Relaxed structures: Fm-3m PbTe(100) on Fmmm Rb2P3(001)

2 cells of PbTe(100) on 1 of Rb2P3(001), with [010] along [110]; the film is strained by +4.2% and −2.6% in the plane and +0.1% along its normal. The learned potential PET-MAD placed the film on the substrate, for up to three pairs of terminations. DFT then relaxed up to 6 Å on each side of the interface, with the rest of the substrate held and the rest of the film rigid, and the same atoms of each slab alone.

The interface (24 P, 14 Pb, 16 Rb and 14 Te atoms), relaxed in r2SCAN+rVV10:
68
Lattice="6.5616 0 0 0.4439 6.5465 0 0 0 64.8" pbc="T T F"
Rb 3.279 0.025 6.777
P 0.003 0.009 8.046
P 5.278 1.33 9.141
P 1.728 5.229 9.135
Rb 1.939 1.895 10.21
Rb 5.071 4.661 10.206
P 5.27 1.335 11.287
P 1.737 5.218 11.282
P 0 0 12.383
Rb 3.281 0 13.864
Rb 0.222 3.273 13.864
P 3.503 3.273 15.345
P 4.769 1.919 16.433
P 2.237 4.628 16.433
Rb 1.53 1.43 17.506
Rb 5.475 5.116 17.506
P 4.769 1.919 18.58
P 2.237 4.628 18.58
P 3.503 3.273 19.668
Rb 3.281 0 21.149
Rb 0.222 3.273 21.149
P 0 0 22.63
P 5.296 1.355 23.718
P 1.71 5.192 23.718
Rb 1.972 1.843 24.791
Rb 5.033 4.704 24.791
P 5.296 1.355 25.865
P 1.71 5.192 25.865
P 0 0 26.953
Rb 3.281 0 28.434
Rb 0.222 3.273 28.434
P 3.503 3.273 29.915
P 4.801 1.936 31.021
P 2.198 4.604 31.021
Rb 1.559 1.393 32.127
Rb 5.437 5.146 32.133
P 4.754 1.911 33.161
P 2.24 4.626 33.161
P 3.496 3.268 34.262
Rb 6.776 3.258 35.563
Te 1.684 1.581 38.522
Te 5.242 4.871 38.525
Pb 4.832 1.486 38.66
Pb 2.104 4.976 38.663
Pb 1.668 1.609 41.693
Te 4.954 1.573 41.701
Pb 5.259 4.846 41.693
Te 1.97 4.88 41.702
Te 1.71 1.59 45
Pb 4.991 1.59 45
Pb 1.932 4.863 45
Te 5.213 4.863 45
Pb 1.71 1.59 48.256
Te 4.991 1.59 48.256
Te 1.932 4.863 48.256
Pb 5.213 4.863 48.256
Te 1.71 1.59 51.512
Pb 4.991 1.59 51.512
Pb 1.932 4.863 51.512
Te 5.213 4.863 51.512
Te 4.994 1.58 54.807
Te 1.935 4.854 54.807
Pb 1.719 1.59 54.901
Pb 5.222 4.863 54.901
Pb 4.992 1.602 57.87
Pb 1.933 4.875 57.87
Te 1.707 1.587 58.016
Te 5.21 4.86 58.016

The strained slab of Fm-3m PbTe(100) alone (14 Pb and 14 Te atoms), relaxed in r2SCAN+rVV10:
28
Lattice="6.5616 0 0 0.4439 6.5465 0 0 0 33.6" pbc="T T F"
Te 1.651 1.51 7.044
Te 5.153 4.791 7.044
Pb 5.075 1.678 7.174
Pb 2.003 4.941 7.185
Pb 1.708 1.573 10.181
Pb 5.202 4.836 10.174
Te 4.969 1.543 10.253
Te 1.906 4.811 10.254
Te 1.698 1.581 13.539
Pb 4.979 1.581 13.539
Pb 1.92 4.854 13.539
Te 5.201 4.854 13.539
Pb 1.698 1.581 16.796
Te 4.979 1.581 16.796
Te 1.92 4.854 16.796
Pb 5.201 4.854 16.796
Te 1.698 1.581 20.052
Pb 4.979 1.581 20.052
Pb 1.92 4.854 20.052
Te 5.201 4.854 20.052
Te 4.982 1.571 23.346
Te 1.923 4.845 23.346
Pb 1.707 1.581 23.441
Pb 5.21 4.854 23.441
Pb 4.98 1.593 26.409
Pb 1.921 4.866 26.409
Te 1.695 1.578 26.556
Te 5.198 4.851 26.556
